Relaxed structures from a DFT study of N on O's site in HfSiO4 (I41/amd)

They can include metastable forms, forms that only their symmetry keeps from distorting, and reference structures, such as a clean host or a free molecule. Many lattices were held, and may come from another functional. Learned potentials proposed many of the starting structures, and made any amorphous part.

A supercell with the defect (30 Hf, 1 N, 119 O and 30 Si atoms, charge +2, net moment 1 μB), relaxed in HSE06:
180
Lattice="9.8718 3.2906 8.9562 3.2906 -9.8718 -8.9562 -3.2906 9.8718 -8.9562" pbc="T T T"
O -0.05 0.409 -16.812
Si -0.014 1.614 -15.698
O 1.217 -1.657 -15.322
O 1.203 1.616 -14.619
Hf 3.276 1.666 -14.179
O 3.306 -0.434 -13.735
O -0.003 3.715 -13.108
Hf -0.008 1.641 -12.703
Si 3.301 -1.643 -12.642
O 2.083 -4.935 -12.268
O 2.07 1.657 -12.294
O 4.5 1.655 -12.279
O 2.081 -1.645 -11.586
O 4.519 -1.636 -11.583
Si 3.298 -4.907 -11.196
Si 3.278 1.657 -11.205
Hf 0 4.928 -11.202
O -0.014 0.433 -10.795
O 6.579 0.437 -10.783
O -0.018 2.864 -10.792
O 6.542 2.864 -10.781
O 3.29 -6.126 -10.107
O 3.295 -3.709 -10.107
O 3.275 0.445 -10.125
O 3.274 2.87 -10.121
Hf 3.306 -8.112 -9.697
Hf 3.295 -1.626 -9.697
Si -0.019 1.647 -9.714
Si 6.526 1.651 -9.711
Hf 3.279 4.939 -9.702
O 1.211 -1.64 -9.292
O 5.375 -1.631 -9.283
O 5.366 4.948 -9.294
O -1.229 4.962 -9.288
O 1.196 4.966 -9.289
N -1.713 8.645 -9.256
O 5.367 -4.935 -8.622
O 5.339 1.638 -8.615
O 1.193 1.654 -8.632
O 7.759 1.692 -8.641
Hf 3.294 -4.907 -8.195
Si 6.588 -1.639 -8.205
Hf 3.257 1.667 -8.229
Si 6.582 4.932 -8.214
Si -0.015 4.969 -8.203
Hf 9.68 1.554 -8.071
O 3.293 -7.021 -7.811
O 3.302 -2.845 -7.813
O 3.29 -0.408 -7.817
O 3.281 3.745 -7.811
O 3.264 6.172 -7.799
O 6.59 -2.852 -7.125
O 6.61 -0.416 -7.132
O 6.57 3.716 -7.133
O -0.004 3.751 -7.121
O 6.587 6.148 -7.136
O -0.066 6.198 -7.128
Hf 6.586 -4.935 -6.719
Si 3.301 -1.624 -6.749
Hf -0.014 1.654 -6.731
Hf 6.509 1.652 -6.69
Si 3.278 4.952 -6.721
Hf 0.071 8.234 -6.569
O 2.082 -4.925 -6.309
O 4.506 -4.942 -6.318
O 8.642 1.619 -6.253
O 2.053 1.687 -6.33
O 4.476 1.673 -6.318
O 2.103 8.236 -6.307
O 4.513 8.223 -6.322
O 2.087 -1.637 -5.675
O 4.518 -1.629 -5.67
O 8.651 4.911 -5.654
O 8.667 -1.673 -5.617
O 4.495 4.95 -5.644
O 2.062 4.956 -5.642
Si 3.299 -4.943 -5.229
Hf 6.601 -1.653 -5.23
Si 9.909 1.631 -5.212
Si 3.257 1.674 -5.245
Hf -0.004 4.914 -5.211
Hf 6.575 4.933 -5.233
Si 3.325 8.236 -5.218
O 6.574 -6.146 -4.813
O 6.584 -3.724 -4.82
O 0.034 0.411 -4.813
O 6.554 0.428 -4.814
O -0.025 2.844 -4.795
O 6.57 2.852 -4.822
O 0.02 7.017 -4.776
O 6.592 7.009 -4.824
O 3.317 -3.727 -4.156
O 3.26 0.448 -4.195
O 9.909 2.85 -4.151
O 3.277 2.879 -4.151
O 9.897 -3.738 -4.126
O 9.919 0.417 -4.147
O 3.294 7.023 -4.144
O 3.315 9.448 -4.139
Hf 3.338 -1.639 -3.829
Si 6.577 -4.93 -3.732
Hf 9.878 -1.657 -3.716
Si 0.01 1.617 -3.728
Si 6.585 1.643 -3.733
Hf 3.294 4.956 -3.735
Si 6.58 8.215 -3.738
O 1.266 -1.784 -3.39
O 5.383 -1.675 -3.355
O 7.802 -1.641 -3.3
O 1.218 4.936 -3.316
O 5.365 4.927 -3.327
O 7.79 4.917 -3.333
O 7.802 1.625 -2.66
O 5.374 1.668 -2.653
O 7.792 8.235 -2.653
O 5.363 -4.931 -2.649
O 7.788 -4.92 -2.647
O 1.219 1.656 -2.637
O 5.373 8.206 -2.649
Hf 3.313 1.696 -2.272
Hf 9.861 -4.938 -2.236
Si 6.57 -1.648 -2.246
Hf 9.874 1.643 -2.23
Si 6.58 4.91 -2.249
Hf 3.3 8.227 -2.228
O 3.434 -0.379 -1.966
O 3.256 -2.84 -1.855
O 9.887 -2.864 -1.82
O 9.872 -0.435 -1.825
O 3.294 3.737 -1.826
O 3.294 6.159 -1.825
O 6.579 3.705 -1.157
O 6.583 6.122 -1.166
O 6.526 -2.843 -1.14
O 0.632 -0.614 -1.14
O 6.519 -0.444 -1.147
O 6.528 10.256 -1.123
Si 3.279 -1.555 -0.907
Si 9.872 -1.645 -0.745
Hf 6.577 1.643 -0.743
Si 3.293 4.947 -0.742
Hf 6.577 8.152 -0.745
O 11.095 -4.955 -0.339
O 2.082 1.628 -0.337
O 4.504 1.632 -0.328
O 8.652 1.633 -0.339
O 4.513 8.225 -0.331
O 8.641 -1.647 0.326
O 11.08 -1.643 0.342
O 4.505 4.935 0.341
O 8.647 4.938 0.333
O 4.205 -1.617 0.393
Hf 6.599 -1.643 0.734
Si 9.867 1.645 0.738
Si 3.293 1.631 0.754
Hf 6.578 4.905 0.754
O 6.576 0.415 1.169
O 6.588 2.839 1.167
O 6.586 6.986 1.159
O 6.574 9.409 1.194
O 3.238 0.404 1.832
O 9.868 0.433 1.825
O 3.295 2.845 1.834
O 9.861 2.859 1.822
Hf 9.881 -1.652 2.238
Si 6.583 1.63 2.254
Si 6.588 8.177 2.261
O 5.37 4.927 2.659
O 7.796 4.92 2.655
O 5.361 1.627 3.326
O 7.795 1.638 3.349
O 7.801 8.197 3.335
Hf 9.882 1.643 3.687
Si 6.585 4.926 3.738
O 9.84 -0.431 4.147
O 6.584 3.714 4.822
Hf 6.568 1.651 5.237
O 8.695 1.727 5.727
O 8.698 4.837 6.356
Si 9.967 1.457 6.65
